Computed properties of Ta2WTe3S3 (Cm)

This crystal was derived from Ta2WTe6 (C2/m; itself a constructed crystal) by replacing 50% of the Te by S in an ordered pattern.

How was it computed?
Structure relaxed by r2SCAN+D3(BJ) in the program VASP. Also run on that structure: SG4 (VASP). Relaxed separately: rev-vdW-DF2 (VASP).

Computing times, on virtual CPUs of a shared Intel Xeon server
Method | k-points | One run
r2SCAN+D3(BJ) (VASP) | 8×8×8 | not given
r2SCAN+D3(BJ) (GPAW) | 8×8×8 | 16 min on 8 CPUs
rev-vdW-DF2 (VASP) | 8×8×8 | not given
SG4 (VASP) | 8×8×8 | not given
One run is the wall time to compute the 9-atom cell from scratch, at fixed geometry with those k-points, plus any analysis of its bands, orbitals and charges, which differs between methods.

The formation energy's elemental references include the S8 molecule. SG4 is a GGA for solids, built on the semiclassical atom's expansion to fourth order. The density of states is a broadened average over interpolated bands, and can be 20% or more from the value at the Fermi level itself.

Where are the atoms?
{"space_group": "Cm (No. 8)", "abc_angstrom": [14.011, 3.481, 9.339], "angles": [90, 115.78, 90], "sites": [["S", "2a", 0.983, 0, 0.7088], ["Te", "2a", 0.9881, 0, 0.2838], ["Te", "2a", 0.6873, 0, 0.6284], ["S", "2a", 0.2829, 0, 0.3982], ["Te", "2a", 0.6695, 0, 0.0272], ["S", "2a", 0.3737, 0, 0.9589], ["Ta", "2a", 0.6431, 0, 0.2955], ["Ta", "2a", 0.365, 0, 0.7047], ["W", "2a", 0.0074, 0, 0.9944]]}

What does the calculation predict?
Property | Method and value
Formation energy (eV/atom) | r2SCAN+D3(BJ) gives −0.689, rev-vdW-DF2 gives −0.637
Volume per atom (Å³) | r2SCAN+D3(BJ) gives 22.79, rev-vdW-DF2 gives 22.60
Density of states within 0.4 eV of E_F (states/eV per atom) | r2SCAN+D3(BJ) gives 0.26, rev-vdW-DF2 gives 0.32, SG4 gives 0.31

It has no band gap in r2SCAN+D3(BJ).